Relaxed structures from a DFT study of these cases:
- MoO2Cl2 adsorbed on a full inhibitor layer of butyltrihydroxysilane (bound by Si(nBu)(OH)3 + OH* → SiC4H11O3* + H2O; 3.6 per nm²) on amorphous Al2O3 with 7.2 OH per nm²
- the reaction [C4H10O3Si]H* + MoO2Cl2 → [C4H10O3Si]MoO2Cl* + HCl at a full inhibitor layer of butyltrihydroxysilane (bound by Si(nBu)(OH)3 + OH* → SiC4H11O3* + H2O; 3.6 per nm²) on amorphous Al2O3 with 7.2 OH per nm²
- the reaction O-H* + MoO2Cl2 → O-MoO2Cl* + HCl at a full inhibitor layer of butyltrihydroxysilane (bound by Si(nBu)(OH)3 + OH* → SiC4H11O3* + H2O; 3.6 per nm²) on amorphous Al2O3 with 7.2 OH per nm²
- MoO2Cl2 adsorbed on a full inhibitor layer of butyltrihydroxysilane (bound by Si(nBu)(OH)3 + OH* → SiC4H11O3* + H2O; 3.6 per nm²), less one molecule per cell, on amorphous Al2O3 with 7.2 OH per nm²
- the reaction O-H* + MoO2Cl2 → O-MoO2Cl* + HCl at a full inhibitor layer of butyltrihydroxysilane (bound by Si(nBu)(OH)3 + OH* → SiC4H11O3* + H2O; 3.6 per nm²), less one molecule per cell, on amorphous Al2O3 with 7.2 OH per nm²
- the reaction [C4H10O3Si]H* + MoO2Cl2 → [C4H10O3Si]MoO2Cl* + HCl at a full inhibitor layer of butyltrihydroxysilane (bound by Si(nBu)(OH)3 + OH* → SiC4H11O3* + H2O; 3.6 per nm²), less one molecule per cell, on amorphous Al2O3 with 7.2 OH per nm²

They can include metastable forms and reference structures, such as a clean host or a free molecule. Learned potentials proposed many of the starting structures, and made any amorphous part.

A slab (Al36C16Cl2H54MoO71Si4), relaxed in r2SCAN+rVV10 with the first 52 atoms held:
184
Lattice="10.3634 0 0 -0.0736 10.699 0 0 0 32.5" pbc="T T F"
H 0.559 4.656 6
H 9.607 0.713 6.199
H 5.632 10.403 6.731
O 0.467 5.129 6.829
O 9.748 10.666 6.761
H 9.216 6.821 7.071
O 5.081 10.394 7.52
H 5.85 3.325 7.611
H 1.074 0.032 7.696
O 8.667 6.339 7.703
O 9.895 2.857 7.856
O 7.309 9.059 7.923
O 7.394 1.112 8.008
O 5.21 2.731 8.013
O 2.407 3.369 8.13
Al 9.449 4.684 8.081
Al 1.776 5.05 8.104
O 2.843 6.349 8.106
Al 8.641 10.293 8.097
O 1.708 0.529 8.281
Al 1.059 2.227 8.485
Al 5.694 1.061 8.626
O 7.882 4.029 8.639
O 9.609 8.793 8.656
Al 8.473 2.212 8.85
Al 5.698 9.097 8.78
Al 8.071 7.672 8.858
O 3.776 9.044 9.201
Al 3.864 3.176 9.336
O 0.419 4.942 9.326
O 9.387 0.712 9.424
Al 3.141 7.388 9.432
O 4.031 1.361 9.509
O 6.329 7.542 9.528
Al 2.936 10.63 9.5
O 5.972 10.427 9.972
Al 6.879 4.149 10.114
O 0.801 2.328 10.245
O 5.134 4.168 10.174
Al 10.305 8.272 10.16
O 1.593 7.613 10.329
O 9.011 7.104 10.36
O 7.605 2.534 10.503
O 2.728 4.054 10.619
Al 0.226 0.58 10.739
O 4.096 6.629 10.674
Al 0.954 4.024 10.781
O 1.936 10.629 10.955
O 7.274 5.504 11.122
Al 5.875 6.843 11.183
O 9.971 9.604 11.252
Al 4.009 4.947 11.604
Al 8.869 5.944 11.724
Al 5.955 10.153 11.694
Al 8.095 1.782 12.038
O 10.062 4.588 11.972
Al 1.983 7.267 12.091
O 6.362 8.384 12.137
O 9.833 1.398 12.163
O 7.295 0.325 12.433
O 2.451 5.63 12.564
O 5.227 5.971 12.625
O 4.471 10.54 12.631
O 4.507 3.572 12.707
Al 2.585 10.38 12.749
O 0.268 7.497 12.781
Al 10.026 9.189 12.907
O 2.792 8.478 13.071
O 2.28 1.478 13.212
O 7.617 3.026 13.175
O 0.869 10.227 13.532
Al 0.446 1.232 13.637
O 8.652 5.984 13.58
Al 3.48 2.598 13.731
Al 5.997 3.292 13.706
Al 9.716 4.404 13.823
Al 6.991 8.42 13.789
O 8.723 8.838 14.05
O 0.321 2.924 14.287
Al 2.316 5.302 14.301
Al 5.147 6.096 14.329
Al 5.009 0.16 14.402
O 5.022 1.921 14.418
Al 10.086 7.042 14.542
O 0.618 5.508 14.583
O 6.39 9.87 14.623
O 9.348 0.9 14.742
H 1.211 3.224 14.669
O 2.701 3.703 14.839
O 6.52 7.095 14.834
O 3.228 10.21 14.764
O 6.032 4.646 14.858
O 3.495 6.516 14.87
Al 2.878 8.307 14.937
Al 7.602 5.564 15.233
Al 8.005 10.474 15.208
O 8.672 4.081 15.305
O 1.085 8.092 15.359
H 2.845 0.052 15.453
Al 8.967 2.378 15.701
O 9.057 6.782 16.014
H 0.811 8.771 16.007
O 7.428 1.391 16.159
H 2.415 2.242 16.331
O 5.045 0.364 16.453
O 2.102 1.343 16.518
O 3.7 8.513 16.532
H 8.541 8.606 16.457
O 8.216 9.495 16.67
H 5.115 3.384 16.756
H 4.596 10.245 16.83
O 10.023 2.302 17.081
Si 6.18 1.32 17.214
O 7.417 5.496 17.171
H 4.291 5.626 17.29
H 6.622 8.749 17.261
H 9.748 10.082 17.304
O 0.332 10.337 17.255
O 4.979 6.283 17.437
Si 0.778 1.217 17.539
H 6.532 5.809 17.491
Si 8.936 6.147 17.546
H 9.985 4.085 17.592
C 5.492 2.947 17.686
Si 4.501 7.852 17.752
O 9.994 5.001 17.931
H 6.322 3.586 17.996
O 5.937 8.649 17.96
H 3.489 3.364 18.423
H 6.236 10.14 18.489
O 6.557 0.411 18.56
H 1.865 6.819 18.575
H 8.375 8.254 18.713
C 4.41 2.895 18.789
C 8.99 7.377 18.914
H 10.024 7.747 18.921
H 4.126 1.862 19.025
C 1.091 1.555 19.332
H 1.681 2.47 19.443
H 3.032 5.791 19.385
C 2.539 6.77 19.44
C 3.597 7.881 19.353
H 3.124 8.858 19.499
O 7.93 2.316 19.619
H 0.094 1.831 19.699
H 6.668 6.1 19.723
H 4.938 4.664 19.89
H 1.134 10.178 19.922
H 2.734 0.336 20.059
C 4.844 3.588 20.078
O 8.722 10.454 20.1
C 1.652 0.438 20.214
H 4.327 7.771 20.161
H 5.853 3.261 20.345
C 8.627 6.798 20.294
H 9.082 5.81 20.427
H 6.689 7.701 20.433
Mo 7.596 0.881 20.459
C 7.124 6.7 20.52
H 0.988 5.996 20.696
C 1.708 6.819 20.72
H 1.119 7.743 20.725
H 2.893 3.699 21.032
H 9.054 7.441 21.07
C 3.901 3.33 21.24
Cl 5.512 10.616 21.184
H 3.831 2.26 21.439
C 1.369 0.679 21.694
H 0.286 0.739 21.831
C 6.773 6.091 21.869
H 1.761 1.658 21.984
H 7.16 5.072 21.954
H 3.165 5.849 21.997
H 5.692 6.053 22.021
C 2.538 6.742 21.994
H 3.189 7.61 22.108
H 4.254 3.813 22.152
H 1.415 9.327 22.374
H 2.943 10.201 22.479
Cl 8.087 1.542 22.58
C 1.861 10.297 22.601
H 7.2 6.679 22.685
H 1.896 6.7 22.876
H 1.663 10.514 23.652

A slab (Al36C16Cl2H54MoO71Si4), relaxed in r2SCAN+rVV10 with the first 52 atoms held:
184
Lattice="10.3634 0 0 -0.0736 10.699 0 0 0 32.5" pbc="T T F"
H 0.559 4.656 6
H 9.607 0.713 6.199
H 5.632 10.403 6.731
O 0.467 5.129 6.829
O 9.748 10.666 6.761
H 9.216 6.821 7.071
O 5.081 10.394 7.52
H 5.85 3.325 7.611
H 1.074 0.032 7.696
O 8.667 6.339 7.703
O 9.895 2.857 7.856
O 7.309 9.059 7.923
O 7.394 1.112 8.008
O 5.21 2.731 8.013
O 2.407 3.369 8.13
Al 9.449 4.684 8.081
Al 1.776 5.05 8.104
O 2.843 6.349 8.106
Al 8.641 10.293 8.097
O 1.708 0.529 8.281
Al 1.059 2.227 8.485
Al 5.694 1.061 8.626
O 7.882 4.029 8.639
O 9.609 8.793 8.656
Al 8.473 2.212 8.85
Al 5.698 9.097 8.78
Al 8.071 7.672 8.858
O 3.776 9.044 9.201
Al 3.864 3.176 9.336
O 0.419 4.942 9.326
O 9.387 0.712 9.424
Al 3.141 7.388 9.432
O 4.031 1.361 9.509
O 6.329 7.542 9.528
Al 2.936 10.63 9.5
O 5.972 10.427 9.972
Al 6.879 4.149 10.114
O 0.801 2.328 10.245
O 5.134 4.168 10.174
Al 10.305 8.272 10.16
O 1.593 7.613 10.329
O 9.011 7.104 10.36
O 7.605 2.534 10.503
O 2.728 4.054 10.619
Al 0.226 0.58 10.739
O 4.096 6.629 10.674
Al 0.954 4.024 10.781
O 1.936 10.629 10.955
O 7.274 5.504 11.122
Al 5.875 6.843 11.183
O 9.971 9.604 11.252
Al 4.009 4.947 11.604
Al 8.868 5.945 11.722
Al 5.955 10.15 11.692
Al 8.093 1.777 12.04
O 10.061 4.589 11.972
Al 1.983 7.271 12.091
O 6.363 8.384 12.139
O 9.833 1.398 12.166
O 7.301 0.313 12.432
O 2.45 5.633 12.562
O 5.226 5.969 12.625
O 4.475 10.544 12.634
O 4.507 3.568 12.709
Al 2.587 10.382 12.746
O 0.267 7.499 12.775
Al 10.028 9.193 12.908
O 2.789 8.483 13.076
O 2.281 1.478 13.211
O 7.606 3.014 13.181
O 0.873 10.228 13.535
Al 0.449 1.234 13.64
O 8.646 5.986 13.577
Al 3.478 2.598 13.734
Al 5.99 3.289 13.716
Al 9.718 4.412 13.824
Al 6.996 8.429 13.79
O 8.731 8.825 14.054
O 0.318 2.93 14.285
Al 2.31 5.312 14.298
Al 5.141 6.102 14.328
Al 5.016 0.161 14.403
O 5.013 1.921 14.436
Al 10.074 7.055 14.537
O 0.612 5.518 14.582
O 6.397 9.875 14.64
O 9.349 0.901 14.746
H 1.207 3.231 14.665
O 2.699 3.714 14.836
O 6.516 7.1 14.829
O 3.247 10.207 14.781
O 6.021 4.649 14.861
O 3.489 6.526 14.869
Al 2.867 8.314 14.949
Al 7.592 5.567 15.223
Al 8.012 10.475 15.237
O 8.666 4.084 15.3
O 1.073 8.1 15.354
H 2.86 0.065 15.456
Al 8.956 2.38 15.696
O 9.051 6.783 16.011
H 0.802 8.785 15.997
O 7.434 1.379 16.175
H 2.409 2.295 16.221
O 2.088 1.396 16.404
O 5.057 0.376 16.511
H 8.555 8.605 16.475
O 3.646 8.503 16.572
O 8.243 9.497 16.688
H 4.595 10.269 16.898
H 5.151 3.431 17.026
O 10.01 2.314 17.085
O 7.405 5.497 17.157
H 4.259 5.615 17.151
O 0.387 10.373 17.227
Si 6.219 1.294 17.272
H 6.558 8.673 17.272
H 9.812 10.106 17.333
O 4.942 6.252 17.377
Si 0.816 1.26 17.485
H 6.516 5.78 17.488
Si 8.926 6.137 17.534
H 9.981 4.071 17.567
Si 4.454 7.802 17.762
C 5.681 2.943 17.851
O 9.983 4.988 17.907
H 6.611 3.507 17.966
O 5.902 8.584 17.993
H 6.314 10.108 18.531
O 6.629 0.372 18.599
H 1.781 6.712 18.731
H 8.489 8.279 18.7
H 3.825 3.088 18.963
C 8.882 7.297 18.958
C 1.31 1.641 19.229
H 1.937 2.541 19.232
C 4.893 2.984 19.177
H 3.038 5.646 19.324
H 9.917 7.459 19.286
C 3.58 7.751 19.388
H 2.919 0.218 19.521
C 2.552 6.614 19.506
H 5.123 5.079 19.635
H 3.087 8.71 19.575
H 0.392 1.948 19.745
H 4.986 2.038 19.722
O 8.006 2.331 19.704
O 8.992 10.495 19.671
H 6.998 6.717 19.844
C 1.977 0.509 20.008
H 1.254 10.325 19.967
C 5.342 4.114 20.103
C 8.061 6.692 20.113
H 6.428 4.066 20.208
H 4.337 7.642 20.176
H 0.212 5.316 20.303
H 8.316 5.635 20.259
Mo 7.923 0.795 20.403
C 1.89 6.569 20.882
H 1.549 4.428 21.004
H 1.324 7.496 21.032
C 0.983 5.36 21.073
H 8.055 8.495 21.278
Cl 5.95 10.533 21.347
H 3.605 4.062 21.409
C 8.256 7.43 21.431
C 2.254 0.861 21.468
H 3.1 1.555 21.52
C 4.695 4.038 21.478
H 2.676 6.571 21.647
H 9.307 7.356 21.729
H 1.389 1.399 21.87
H 3.274 9.736 21.921
H 4.971 3.109 21.985
H 5.008 4.869 22.112
H 0.498 5.378 22.052
H 6.302 7.024 22.268
C 2.453 10.333 22.327
Cl 8.86 1.171 22.44
H 1.568 9.692 22.37
C 7.355 6.893 22.532
H 7.528 5.824 22.693
H 2.718 10.607 23.351
H 7.525 7.408 23.479

A slab (Al36C16H54O69Si4), relaxed in r2SCAN+rVV10 with the first 52 atoms held:
179
Lattice="10.3634 0 0 -0.0736 10.699 0 0 0 32.5" pbc="T T F"
H 0.559 4.656 6
H 9.607 0.713 6.199
H 5.632 10.403 6.731
O 0.467 5.129 6.829
O 9.748 10.666 6.761
H 9.216 6.821 7.071
O 5.081 10.394 7.52
H 5.85 3.325 7.611
H 1.074 0.032 7.696
O 8.667 6.339 7.703
O 9.895 2.857 7.856
O 7.309 9.059 7.923
O 7.394 1.112 8.008
O 5.21 2.731 8.013
O 2.407 3.369 8.13
Al 9.449 4.684 8.081
Al 1.776 5.05 8.104
O 2.843 6.349 8.106
Al 8.641 10.293 8.097
O 1.708 0.529 8.281
Al 1.059 2.227 8.485
Al 5.694 1.061 8.626
O 7.882 4.029 8.639
O 9.609 8.793 8.656
Al 8.473 2.212 8.85
Al 5.698 9.097 8.78
Al 8.071 7.672 8.858
O 3.776 9.044 9.201
Al 3.864 3.176 9.336
O 0.419 4.942 9.326
O 9.387 0.712 9.424
Al 3.141 7.388 9.432
O 4.031 1.361 9.509
O 6.329 7.542 9.528
Al 2.936 10.63 9.5
O 5.972 10.427 9.972
Al 6.879 4.149 10.114
O 0.801 2.328 10.245
O 5.134 4.168 10.174
Al 10.305 8.272 10.16
O 1.593 7.613 10.329
O 9.011 7.104 10.36
O 7.605 2.534 10.503
O 2.728 4.054 10.619
Al 0.226 0.58 10.739
O 4.096 6.629 10.674
Al 0.954 4.024 10.781
O 1.936 10.629 10.955
O 7.274 5.504 11.122
Al 5.875 6.843 11.183
O 9.971 9.604 11.252
Al 4.009 4.947 11.604
Al 8.869 5.944 11.72
Al 5.95 10.158 11.699
Al 8.096 1.781 12.04
O 10.057 4.586 11.969
Al 1.983 7.269 12.088
O 6.356 8.387 12.133
O 9.834 1.395 12.166
O 7.294 0.325 12.445
O 2.443 5.629 12.554
O 5.225 5.969 12.623
O 4.472 10.543 12.648
O 4.512 3.57 12.708
Al 2.589 10.381 12.749
O 0.267 7.494 12.774
Al 10.03 9.19 12.906
O 2.788 8.479 13.073
O 2.283 1.477 13.208
O 7.619 3.021 13.185
O 0.873 10.226 13.533
Al 0.453 1.234 13.641
O 8.644 5.981 13.577
Al 3.481 2.596 13.727
Al 5.995 3.282 13.719
Al 9.703 4.399 13.82
Al 6.985 8.421 13.783
O 8.719 8.827 14.031
O 0.317 2.931 14.277
Al 2.302 5.303 14.287
Al 5.138 6.091 14.326
Al 5.006 0.16 14.436
O 5.011 1.919 14.431
Al 10.071 7.04 14.526
O 0.606 5.507 14.578
O 6.382 9.859 14.638
O 9.363 0.905 14.746
H 1.206 3.234 14.652
O 2.696 3.708 14.829
O 6.511 7.095 14.827
O 3.235 10.2 14.788
O 6.024 4.644 14.86
O 3.482 6.514 14.855
Al 2.865 8.305 14.941
Al 7.588 5.566 15.224
Al 7.996 10.493 15.192
O 8.663 4.085 15.312
O 1.068 8.087 15.348
H 2.834 0.05 15.458
Al 8.935 2.374 15.7
O 9.049 6.788 16.006
H 0.8 8.732 16.027
O 7.418 1.364 16.131
H 2.36 2.266 16.2
O 2.012 1.375 16.375
H 8.568 8.621 16.417
O 5.06 0.382 16.514
O 3.637 8.472 16.562
O 8.286 9.521 16.638
H 4.605 10.285 16.923
O 9.962 2.32 17.114
H 5.335 3.481 17.132
H 4.18 5.569 17.093
O 7.386 5.537 17.157
H 6.526 8.627 17.156
H 9.729 10.123 17.234
Si 6.27 1.235 17.314
O 4.884 6.176 17.339
O 0.316 10.377 17.353
Si 0.771 1.264 17.496
H 6.478 5.765 17.475
Si 8.898 6.182 17.539
H 9.94 4.12 17.576
Si 4.472 7.751 17.722
C 5.834 2.91 17.92
O 5.945 8.462 17.919
H 6.815 3.391 18.028
O 9.929 5.019 17.958
O 6.712 0.386 18.62
H 8.559 8.386 18.586
H 6.611 10.118 18.56
H 1.859 6.65 18.747
C 8.906 7.406 18.915
H 4.022 3.068 19.109
H 3.219 0.548 19.182
C 1.356 1.655 19.208
H 1.8 2.659 19.217
H 9.953 7.535 19.218
C 5.103 2.987 19.272
H 3.11 5.638 19.438
C 3.642 7.738 19.371
C 2.614 6.612 19.544
H 3.162 8.706 19.536
H 5.424 5.094 19.582
C 2.32 0.632 19.809
H 0.461 1.734 19.837
H 5.256 2.064 19.839
H 7.02 6.867 19.819
H 1.771 10.344 19.789
C 5.587 4.157 20.124
C 8.07 6.953 20.121
H 4.413 7.649 20.146
H 6.672 4.063 20.251
H 0.284 5.348 20.32
H 8.38 5.957 20.456
C 1.914 6.658 20.899
H 7.895 8.932 20.936
H 1.344 7.592 20.971
C 0.998 5.464 21.137
C 2.738 0.962 21.237
H 1.573 4.535 21.191
H 4.549 10.587 21.189
H 3.173 1.965 21.255
C 8.162 7.929 21.288
H 3.838 4.347 21.396
C 4.92 4.23 21.49
H 9.205 7.988 21.621
H 2.675 6.71 21.687
C 3.654 10.659 21.815
H 1.842 1.009 21.866
H 3.214 9.66 21.874
H 5.105 3.319 22.065
H 5.295 5.075 22.071
H 0.444 5.563 22.073
H 6.214 7.524 22.145
C 7.265 7.53 22.45
H 4.045 0.242 22.82
H 7.51 6.526 22.808
H 7.361 8.217 23.291

A slab (Al36C16H54O69Si4), relaxed in r2SCAN+rVV10 with the first 52 atoms held:
179
Lattice="10.3634 0 0 -0.0736 10.699 0 0 0 32.5" pbc="T T F"
H 0.559 4.656 6
H 9.607 0.713 6.199
H 5.632 10.403 6.731
O 0.467 5.129 6.829
O 9.748 10.666 6.761
H 9.216 6.821 7.071
O 5.081 10.394 7.52
H 5.85 3.325 7.611
H 1.074 0.032 7.696
O 8.667 6.339 7.703
O 9.895 2.857 7.856
O 7.309 9.059 7.923
O 7.394 1.112 8.008
O 5.21 2.731 8.013
O 2.407 3.369 8.13
Al 9.449 4.684 8.081
Al 1.776 5.05 8.104
O 2.843 6.349 8.106
Al 8.641 10.293 8.097
O 1.708 0.529 8.281
Al 1.059 2.227 8.485
Al 5.694 1.061 8.626
O 7.882 4.029 8.639
O 9.609 8.793 8.656
Al 8.473 2.212 8.85
Al 5.698 9.097 8.78
Al 8.071 7.672 8.858
O 3.776 9.044 9.201
Al 3.864 3.176 9.336
O 0.419 4.942 9.326
O 9.387 0.712 9.424
Al 3.141 7.388 9.432
O 4.031 1.361 9.509
O 6.329 7.542 9.528
Al 2.936 10.63 9.5
O 5.972 10.427 9.972
Al 6.879 4.149 10.114
O 0.801 2.328 10.245
O 5.134 4.168 10.174
Al 10.305 8.272 10.16
O 1.593 7.613 10.329
O 9.011 7.104 10.36
O 7.605 2.534 10.503
O 2.728 4.054 10.619
Al 0.226 0.58 10.739
O 4.096 6.629 10.674
Al 0.954 4.024 10.781
O 1.936 10.629 10.955
O 7.274 5.504 11.122
Al 5.875 6.843 11.183
O 9.971 9.604 11.252
Al 4.009 4.947 11.604
Al 8.869 5.945 11.72
Al 5.95 10.154 11.698
Al 8.094 1.78 12.038
O 10.061 4.588 11.972
Al 1.985 7.267 12.089
O 6.361 8.383 12.136
O 9.833 1.399 12.163
O 7.299 0.32 12.433
O 2.449 5.628 12.561
O 5.227 5.969 12.622
O 4.468 10.536 12.645
O 4.506 3.572 12.714
O 0.269 7.496 12.77
Al 2.584 10.377 12.75
Al 10.026 9.189 12.905
O 2.791 8.475 13.076
O 2.276 1.474 13.218
O 7.617 3.015 13.187
O 0.868 10.225 13.533
Al 0.445 1.231 13.635
O 8.649 5.988 13.575
Al 3.476 2.594 13.732
Al 5.994 3.283 13.716
Al 9.718 4.413 13.821
Al 6.997 8.419 13.785
O 8.73 8.817 14.047
O 0.312 2.926 14.289
Al 2.311 5.301 14.297
Al 5.146 6.093 14.325
Al 5.002 0.152 14.427
O 5.01 1.914 14.422
Al 10.075 7.054 14.528
O 0.614 5.518 14.581
O 6.389 9.864 14.619
O 9.352 0.899 14.744
H 1.206 3.225 14.668
O 2.687 3.7 14.837
O 6.517 7.095 14.831
O 3.227 10.195 14.787
O 6.033 4.647 14.858
O 3.495 6.507 14.866
Al 2.872 8.295 14.944
Al 7.598 5.572 15.225
Al 7.977 10.51 15.209
O 8.675 4.101 15.307
O 1.077 8.091 15.351
H 2.857 0.025 15.488
Al 8.952 2.39 15.678
O 9.054 6.799 16.008
H 0.802 8.771 15.997
O 7.409 1.422 16.117
H 2.386 2.271 16.357
H 8.501 8.634 16.446
O 5.073 0.351 16.464
O 2.085 1.373 16.564
O 3.659 8.47 16.556
H 4.875 3.258 16.662
O 8.216 9.534 16.67
H 4.694 10.233 16.893
O 9.985 2.321 17.085
Si 6.189 1.349 17.226
O 7.415 5.523 17.176
H 9.705 10.098 17.222
H 4.333 5.59 17.264
H 6.544 8.79 17.299
O 0.297 10.353 17.264
O 4.991 6.267 17.448
Si 0.735 1.232 17.539
H 6.521 5.851 17.473
Si 8.933 6.171 17.534
C 5.393 2.966 17.579
H 9.979 4.114 17.561
H 6.156 3.728 17.749
Si 4.478 7.828 17.769
O 9.977 5.015 17.94
O 5.887 8.646 18.008
O 6.621 0.652 18.626
H 3.594 3.577 18.64
H 2.034 6.409 18.659
H 8.401 8.284 18.699
H 6.538 10.384 18.654
C 4.44 2.892 18.784
H 3.989 1.895 18.864
C 9.024 7.411 18.899
H 10.061 7.774 18.872
C 1.002 1.522 19.354
C 3.55 7.798 19.369
H 2.909 8.683 19.435
H 1.532 2.468 19.518
H 3.359 5.652 19.53
C 2.699 6.528 19.525
H 10.347 1.7 19.729
H 6.79 6 19.744
H 2.706 0.317 19.934
H 1.119 10.137 19.879
C 5.142 3.238 20.091
H 5.418 4.299 20.066
C 1.637 0.398 20.17
H 6.079 2.675 20.151
H 4.269 7.873 20.191
C 8.698 6.841 20.29
H 9.214 5.888 20.438
H 6.703 7.621 20.391
C 7.203 6.656 20.519
H 1.209 5.612 20.763
C 1.853 6.497 20.795
H 1.181 7.363 20.797
H 9.086 7.521 21.057
H 3.315 3.442 21.242
C 4.289 2.948 21.313
H 4.105 1.875 21.407
C 1.466 0.585 21.674
H 0.395 0.606 21.904
C 6.884 6.075 21.888
H 1.857 1.565 21.963
H 7.336 5.088 22.011
H 5.808 5.969 22.037
H 3.344 5.618 22.099
C 2.676 6.483 22.076
H 4.769 3.287 22.234
H 3.29 7.38 22.175
H 1.651 9.212 22.249
H 3.144 10.146 22.258
C 2.074 10.191 22.483
H 7.268 6.717 22.685
H 2.035 6.429 22.958
H 1.966 10.352 23.557

A slab (Al36C16H54O69Si4), relaxed in r2SCAN+rVV10 with the first 52 atoms held:
179
Lattice="10.3634 0 0 -0.0736 10.699 0 0 0 32.5" pbc="T T F"
H 0.559 4.656 6
H 9.607 0.713 6.199
H 5.632 10.403 6.731
O 0.467 5.129 6.829
O 9.748 10.666 6.761
H 9.216 6.821 7.071
O 5.081 10.394 7.52
H 5.85 3.325 7.611
H 1.074 0.032 7.696
O 8.667 6.339 7.703
O 9.895 2.857 7.856
O 7.309 9.059 7.923
O 7.394 1.112 8.008
O 5.21 2.731 8.013
O 2.407 3.369 8.13
Al 9.449 4.684 8.081
Al 1.776 5.05 8.104
O 2.843 6.349 8.106
Al 8.641 10.293 8.097
O 1.708 0.529 8.281
Al 1.059 2.227 8.485
Al 5.694 1.061 8.626
O 7.882 4.029 8.639
O 9.609 8.793 8.656
Al 8.473 2.212 8.85
Al 5.698 9.097 8.78
Al 8.071 7.672 8.858
O 3.776 9.044 9.201
Al 3.864 3.176 9.336
O 0.419 4.942 9.326
O 9.387 0.712 9.424
Al 3.141 7.388 9.432
O 4.031 1.361 9.509
O 6.329 7.542 9.528
Al 2.936 10.63 9.5
O 5.972 10.427 9.972
Al 6.879 4.149 10.114
O 0.801 2.328 10.245
O 5.134 4.168 10.174
Al 10.305 8.272 10.16
O 1.593 7.613 10.329
O 9.011 7.104 10.36
O 7.605 2.534 10.503
O 2.728 4.054 10.619
Al 0.226 0.58 10.739
O 4.096 6.629 10.674
Al 0.954 4.024 10.781
O 1.936 10.629 10.955
O 7.274 5.504 11.122
Al 5.875 6.843 11.183
O 9.971 9.604 11.252
Al 4.009 4.947 11.604
Al 5.907 10.111 11.642
Al 8.886 5.952 11.731
O 10.046 4.557 11.96
Al 8.02 1.819 12.088
Al 1.967 7.258 12.073
O 9.746 1.344 12.174
O 6.38 8.436 12.21
O 4.399 10.51 12.486
O 6.891 0.554 12.59
O 2.466 5.642 12.555
O 5.235 5.966 12.625
O 0.236 7.401 12.649
O 4.505 3.554 12.731
Al 2.56 10.395 12.705
Al 10.091 9.115 12.903
O 2.708 8.521 13.055
O 7.647 3.144 13.169
O 2.295 1.452 13.294
O 0.87 10.237 13.528
O 8.584 5.92 13.571
Al 0.389 1.215 13.664
Al 6.008 3.341 13.723
Al 3.492 2.592 13.808
Al 9.622 4.365 13.818
Al 7.059 8.468 13.901
Al 5.33 0.23 14.032
O 8.803 8.616 13.971
O 0.302 2.92 14.302
Al 2.264 5.37 14.292
Al 5.122 6.131 14.329
O 5.073 1.915 14.461
O 0.55 5.502 14.538
Al 9.932 7.025 14.467
H 1.201 3.251 14.628
O 9.3 0.96 14.768
O 2.691 3.772 14.819
O 6.574 9.964 14.814
O 3.724 10.087 14.843
O 5.986 4.666 14.907
O 3.478 6.586 14.854
O 6.477 7.124 14.862
Al 2.785 8.339 14.921
O 0.932 8.084 15.149
Al 7.571 5.559 15.297
O 8.664 4.076 15.39
Al 8.056 10.653 15.61
H 3.477 10.462 15.704
Al 9.174 2.437 15.837
H 0.638 8.574 15.932
O 8.964 6.72 15.983
O 7.638 1.539 16.463
H 2.359 3.965 16.586
H 5.215 2.958 16.722
O 2.946 8.512 16.667
O 8.835 9.575 16.698
H 5.822 8.237 17.05
O 10.336 2.214 17.087
O 2.52 1.328 17.2
O 7.247 5.623 17.248
H 3.433 1.671 17.287
O 5.193 2.26 17.389
O 1.965 3.932 17.481
H 6.469 6.152 17.529
H 0.19 4.948 17.639
Si 8.755 6.396 17.57
H 8.697 9.767 17.626
O 5.328 7.7 17.685
Si 6.663 1.618 17.801
Si 1.392 2.412 17.799
Si 3.782 8.251 17.992
O 6.433 0.06 18.191
O 9.862 5.384 18.163
H 3.305 10.389 18.399
H 5.481 10.426 18.489
H 7.665 8.35 18.572
O 3.956 9.747 18.724
H 3.188 6.021 18.769
H 7.446 3.652 18.87
C 8.426 7.636 18.894
C 3.014 7.036 19.149
H 1.929 7.178 19.079
H 9.344 8.201 19.098
H 8.509 2.312 19.228
C 7.454 2.592 19.15
C 1.234 2.244 19.632
H 0.667 1.331 19.858
H 0.605 3.075 19.973
H 7.059 6.34 19.969
H 3.165 1.387 20.126
H 3.135 3.137 20.132
C 7.945 6.951 20.183
H 5.648 2.456 20.349
C 2.551 2.251 20.41
C 6.732 2.386 20.493
H 0.928 5.783 20.549
H 8.711 6.261 20.555
C 3.466 7.148 20.609
H 4.559 7.078 20.663
H 6.924 1.366 20.845
H 6.813 8.633 20.89
H 9.166 3.858 20.956
H 3.211 8.145 20.988
H 3.216 5.1 21.219
H 6.778 4.381 21.294
C 7.588 7.958 21.272
C 1.328 6.091 21.518
C 2.853 6.088 21.524
H 8.465 8.582 21.478
C 7.139 3.385 21.575
H 0.938 7.09 21.738
C 8.64 3.449 21.821
C 2.344 2.237 21.92
H 9.054 2.456 22.021
H 1.769 1.344 22.192
H 1.719 3.094 22.198
H 0.928 5.408 22.27
H 4.288 1.424 22.435
H 6.217 6.695 22.385
H 6.623 3.125 22.504
H 4.21 3.184 22.478
H 3.218 6.248 22.544
C 7.118 7.29 22.557
C 3.65 2.272 22.699
H 8.873 4.085 22.677
H 7.885 6.618 22.95
H 6.887 8.025 23.33
H 3.479 2.241 23.777
